Relaxed structures: amorphous Si65B18P17 oxide

A learned potential made each cell by melting and quenching, and DFT then relaxed it at 0 K.

A cell of the glass, with its volume free (B6O68P6Si22), relaxed in r2SCAN+rVV10:
102
Lattice="11.2211 0 0 0 11.2211 0 0 0 11.2211" pbc="T T T"
O 9.267 1.121 0.246
O 3.421 8.243 0.363
O 10.215 9.965 0.413
O 7.999 7.807 0.471
O 6.354 6.073 0.714
O 7.832 10.374 0.729
O 4.212 1.951 1.123
Si 5.206 5.016 1.127
O 9.959 3.293 1.425
O 3.845 5.844 1.39
Si 9 2.014 1.633
Si 7.623 8.959 1.573
O 7.388 2.223 1.748
Si 3.208 7.315 1.669
B 9.895 4.552 2.025
O 11.006 5.37 2.004
O 6.053 8.889 1.967
O 1.679 7.199 2.124
O 5.675 4.195 2.407
O 8.725 4.928 2.589
O 9.523 0.975 2.738
Si 0.445 6.519 2.935
O 4 8 2.94
O 8.461 8.901 2.917
Si 6.512 2.919 2.96
O 10.616 7.632 3.441
P 5.43 8.443 3.361
O 6.192 7.087 3.638
O 5.428 1.95 3.735
B 8.593 4.432 3.974
O 7.587 3.359 4.06
Si 9.62 8.716 4.062
Si 9.763 0.408 4.225
O 10.374 10.143 4.151
O 1.073 5.937 4.293
O 9.886 3.896 4.384
O 5.512 9.44 4.412
O 3.338 4.764 4.76
O 8.207 5.589 4.781
O 1.147 3.348 4.87
Si 6.779 6.243 4.925
O 8.31 0.317 4.958
O 10.697 1.401 5.038
O 5.718 5.032 5.145
Si 4.919 1.668 5.225
Si 1.734 4.802 5.179
Si 10.843 2.987 5.278
O 3.574 0.793 5.449
O 8.975 8.4 5.526
P 4.446 4.58 5.822
O 6.045 0.928 6.096
O 4.612 3.068 6.052
Si 7.625 1.029 6.21
O 6.752 7.184 6.224
O 8.165 2.476 6.6
O 3.148 9.914 6.64
O 1.639 5.083 6.747
P 2.924 0.232 6.771
Si 8.071 7.919 6.797
O 10.623 3.304 6.862
O 1.572 0.701 7.022
O 4.175 5.317 7.078
O 2.918 7.372 7.089
O 0.766 9.159 7.173
Si 2.319 8.788 7.526
O 7.915 0.152 7.606
O 10.209 10.756 7.608
Si 9.295 2.932 7.686
O 8.923 6.904 7.742
Si 2.547 5.92 7.82
O 7.45 9.082 7.752
O 3.897 0.626 7.948
B 11.094 9.801 7.986
B 7.073 10.314 8.109
B 9.306 0.28 8.394
O 8.701 4.247 8.407
O 9.531 1.641 8.642
O 1.289 6.664 8.735
Si 8.919 5.764 8.894
O 6.043 10.715 8.876
O 3.044 4.944 9.083
O 2.701 9.024 9.084
Si 4.722 0.323 9.311
O 11.036 9.379 9.286
O 8.841 10.757 9.661
O 10.243 5.787 9.78
O 4.92 1.844 9.904
O 7.686 6.075 9.915
B 2.394 4.42 10.141
Si 0.517 6.284 10.084
O 5.939 7.897 10.18
O 4.014 10.697 10.486
O 2.813 3.16 10.614
Si 2.989 9.457 10.605
O 1.344 5.044 10.769
P 6.899 7.025 10.838
Si 0.215 9.18 10.797
P 4.227 2.658 11.073
O 5.067 3.997 11.074
O 0.316 7.592 11.065
P 9.055 10.874 11.149
O 1.555 9.961 11.217

A cell of the glass, with its volume free (B6O68P6Si22), relaxed in r2SCAN+rVV10:
102
Lattice="11.2089 0 0 0 11.2089 0 0 0 11.2089" pbc="T T T"
Si 8.838 4.411 0.049
O 9.831 0.766 0.086
O 4.493 2.589 0.293
O 0.428 2.567 0.547
B 1.125 3.729 0.6
O 0.748 8.537 0.56
Si 6.207 10.861 0.614
O 9.07 3.078 0.863
O 9.647 9.585 1.005
Si 10.228 1.942 1.059
O 8.743 5.603 1.12
O 5.65 9.349 1.057
B 4.432 1.774 1.404
O 0.692 4.797 1.373
O 5.079 0.635 1.532
Si 10.974 9.036 1.736
O 7.334 0.042 1.847
O 6.833 7.157 1.886
Si 7.768 5.973 2.337
Si 5.904 8.417 2.318
O 3.608 2.243 2.462
O 10.355 1.523 2.603
O 10.524 7.823 2.749
O 0.545 10.083 2.749
O 6.804 4.673 2.791
Si 1.266 5.222 2.827
O 2.212 6.535 2.791
O 4.572 7.718 2.896
B 3.337 3.421 3.013
O 2.113 3.913 3.322
O 4.41 4.323 3.329
Si 7.327 10.729 3.352
O 6.695 9.239 3.487
O 8.637 6.216 3.653
Si 3.189 7.488 3.662
O 0.012 5.535 3.808
P 5.805 4.42 3.919
Si 10.142 6.739 3.871
O 8.871 10.825 3.862
Si 9.694 1.029 3.992
O 2.54 8.92 3.976
Si 1.307 9.934 4.189
O 6.464 0.52 4.342
O 8.552 2.181 4.332
O 6.134 3.132 4.659
O 5.823 5.587 4.916
O 1.757 0.011 5.047
Si 7.124 1.836 4.961
O 3.475 6.713 5.067
O 10.698 0.873 5.178
O 0.24 9.168 5.187
O 10.005 7.268 5.433
Si 4.583 6.05 5.992
Si 0.8 0.75 6.228
P 11.003 8.153 6.235
O 0.786 2.497 6.288
O 7.289 1.685 6.563
O 4.104 4.644 6.648
O 1.123 4.929 6.643
O 1.017 7.297 6.564
O 5.212 7.06 7.056
P 0.884 3.575 7.346
O 0.024 10.972 7.298
O 2.214 0.891 7.364
O 5.078 2.314 7.418
O 10.36 8.742 7.447
B 1.182 6.163 7.465
O 5.888 0.081 7.838
P 6.404 1.54 7.841
O 10.512 3.747 7.856
Si 4.848 3.863 7.858
O 6.324 4.54 7.91
O 8.757 5.424 8.23
O 2.375 6.293 8.181
O 11.167 6.1 8.427
O 1.662 3.359 8.561
Si 5.385 7.432 8.642
Si 11.129 10.002 8.637
P 10.163 5.015 8.679
O 3.458 10.524 8.738
P 2.382 0.447 8.803
O 5.552 8.996 8.784
O 7.067 2.023 9.041
Si 7.276 5.274 8.959
Si 5.083 10.488 9.036
O 6.746 6.758 9.205
O 4.176 3.92 9.301
O 0.79 8.749 9.317
B 2.805 6.764 9.372
O 4.169 6.883 9.529
O 9.798 10.158 9.535
O 1.116 11.147 9.457
O 2.995 1.52 9.722
O 10.1 4.695 10.191
O 7.519 4.486 10.338
Si 3.411 2.973 10.365
O 2.035 7.124 10.441
B 1.151 8.173 10.499
O 5.267 11.14 10.45
O 7.557 10.53 10.808
Si 9.147 10.547 10.965
O 2.293 3.852 11.132

A cell of the glass, with its volume free (B6O68P6Si22), relaxed in r2SCAN+rVV10:
102
Lattice="11.5222 0 0 0 11.5222 0 0 0 11.5222" pbc="T T T"
Si 7.457 0.758 0.17
O 1.7 7.64 0.264
O 8.272 9.012 0.292
P 9.688 4.148 0.36
O 3.439 4.72 0.797
O 6.17 0.093 0.91
O 10.274 5.494 0.906
Si 4.849 10.67 0.915
Si 2.676 3.298 0.951
Si 5.013 5.039 0.971
O 5.171 6.634 1.043
O 8.667 0.8 1.229
O 5.098 9.165 1.398
B 8.59 8.555 1.537
O 9.332 3.374 1.682
O 3.745 2.363 1.752
O 9.751 7.856 1.769
P 1.642 7.976 1.82
O 3.672 11.3 1.767
O 1.338 3.37 1.866
O 11.047 1.421 2.105
Si 9.499 1.815 2.14
Si 4.713 7.789 2.11
O 1.239 9.336 2.11
Si 10.557 6.52 2.158
O 0.65 6.842 2.298
O 3.079 7.558 2.328
O 5.56 4.436 2.402
O 7.732 8.821 2.558
Si 3.427 1.065 2.667
Si 0.749 2.187 2.826
O 1.892 1.101 3.116
O 5.62 7.576 3.447
O 10.107 5.834 3.543
O 8.891 1.845 3.614
B 5.978 4.659 3.609
Si 7.07 8.192 3.903
O 4.351 1.065 4.015
O 0.249 2.815 4.213
O 4.554 10.082 4.208
O 8.054 7.072 4.51
O 6.395 4.822 4.737
Si 9.396 6.287 4.943
O 6.991 9.351 5.023
P 4.357 11.308 4.972
Si 8.821 1.524 5.164
O 8.543 11.477 5.325
O 7.516 2.425 5.664
O 10.483 7.295 5.673
Si 0.114 2.438 5.784
O 3.1 11.32 5.831
O 5.58 0.174 5.914
O 9.097 5.032 5.897
O 10.107 1.943 6.019
O 0.026 9.583 5.984
Si 7.971 10.141 6.013
O 1.16 1.315 6.237
P 10.568 8.63 6.469
O 9.103 9.116 6.486
O 0.363 3.825 6.563
O 3.041 4.236 6.73
O 3.843 1.757 6.931
O 5.661 3.633 6.934
P 7.044 2.964 7.025
Si 2.453 0.822 7.111
O 1.378 6.157 7.08
Si 1.546 4.568 7.338
B 8.751 5.171 7.267
Si 6.144 0.216 7.431
Si 4.137 3.257 7.409
O 7.286 10.606 7.407
O 2.057 8.357 7.522
O 8.028 3.864 7.695
O 6.805 1.668 7.86
B 1.611 7.107 7.981
O 10.824 8.235 7.993
O 2.263 10.842 7.955
O 8.919 6.11 8.094
P 2.474 9.482 8.484
O 2.031 1.575 8.599
O 5.168 11.368 8.638
O 3.952 9.129 8.797
O 1.529 4.144 8.902
O 3.973 3.309 9.023
B 10.178 8.446 9.206
O 1.528 6.878 9.325
O 9.005 9.112 9.302
Si 2.418 2.882 9.441
Si 5.053 10.068 9.59
O 1.659 9.386 9.796
O 6.411 9.255 9.88
O 10.923 8.134 10.342
Si 1.006 7.976 10.381
Si 7.928 9.646 10.38
O 7.895 11.284 10.48
O 10.538 3.451 10.936
O 4.316 10.568 10.911
O 2.321 2.694 11.029
O 7.185 2.286 11.201
B 7.109 3.65 11.315
O 5.892 4.276 11.384
O 8.219 4.489 11.386

A cell of the glass, with its volume free (B6O68P6Si22), relaxed in r2SCAN+rVV10:
102
Lattice="11.5072 0 0 0 11.5072 0 0 0 11.5072" pbc="T T T"
Si 6.022 0.376 0.017
O 7.075 1.586 0.151
O 4.1 3.421 0.374
Si 6.6 5.166 0.434
O 5.129 5.872 0.519
O 10.29 5.166 0.563
O 7.832 6.193 0.59
Si 3.798 4.957 0.666
O 1.303 6.718 1.119
O 6.263 10.771 1.134
O 1.524 10.297 1.178
Si 9.274 6.181 1.345
Si 9.967 9.259 1.321
O 9.884 7.656 1.363
O 8.464 9.868 1.353
O 1.168 2.409 1.457
O 6.63 4.12 1.663
B 7.168 9.969 1.777
O 3.182 5.176 2.131
O 5.63 1.79 2.515
Si 1.799 5.939 2.491
O 10.863 9.805 2.573
P 1.518 1.825 2.748
Si 0.855 10.432 2.667
O 3.018 1.342 2.798
Si 6.557 3.079 2.859
O 9.022 5.687 2.854
O 6.678 9.298 2.865
O 0.721 4.902 2.997
O 0.733 0.493 3.08
O 8.094 2.584 3.181
Si 4.473 1.146 3.466
O 2.097 7.078 3.56
O 4.774 11.095 3.622
O 1.808 9.685 3.721
O 4.258 8.581 3.83
Si 5.463 9.667 3.886
O 1.328 2.72 3.993
O 10.399 2.969 4.05
O 5.874 3.759 4.174
Si 2.679 8.42 4.204
Si 0.208 4.024 4.292
Si 9.237 5.576 4.442
P 8.919 2.771 4.528
O 10.76 5.341 4.837
O 4.516 1.923 4.891
O 8.47 4.214 4.991
B 5.069 3.156 5.118
O 8.525 6.796 5.214
O 6.171 9.703 5.335
O 8.669 1.736 5.514
O 2.52 8.24 5.798
O 0.995 4.109 5.886
O 4.791 3.784 6.286
O 11.39 0.218 6.538
O 6.381 5.923 6.464
Si 7.777 6.723 6.649
Si 6.147 9.133 6.824
O 3.676 6.05 6.875
Si 5.051 5.186 7.029
Si 3.366 7.636 7.017
O 7.444 8.229 7.14
O 4.822 8.288 7.068
O 10.99 2.681 7.263
P 0.384 3.958 7.253
P 11.418 1.145 7.635
O 10.985 5.113 7.651
O 8.775 6.025 7.715
O 6.033 10.339 7.894
O 1.32 1.382 8.308
O 1.512 3.754 8.301
B 9.749 5.343 8.335
O 2.584 8.046 8.366
O 5.321 4.949 8.595
O 4.175 0.381 8.664
O 10.477 0.902 8.849
B 1.884 2.506 8.872
P 5.089 10.814 9.031
B 5.747 4.084 9.548
O 5.237 2.815 9.622
O 9.574 4.852 9.564
O 4.312 9.564 9.647
Si 2.816 8.88 9.716
O 2.675 2.437 9.928
O 1.623 9.911 10.039
O 6.196 11.121 10.088
O 0.64 6.648 10.168
Si 10.723 1.332 10.434
O 11.06 2.927 10.505
O 6.647 4.523 10.466
Si 4.101 2.335 10.676
Si 9.981 4.083 10.922
O 0.422 0.47 10.987
O 2.784 7.824 10.976
O 9.313 0.992 11.149
O 2.672 5.389 11.052
P 1.736 6.641 11.123
Si 0.719 10.422 11.28
O 4.509 0.96 11.444
B 8.359 1.936 11.434
O 8.699 3.255 11.483
O 10.786 9.676 11.473
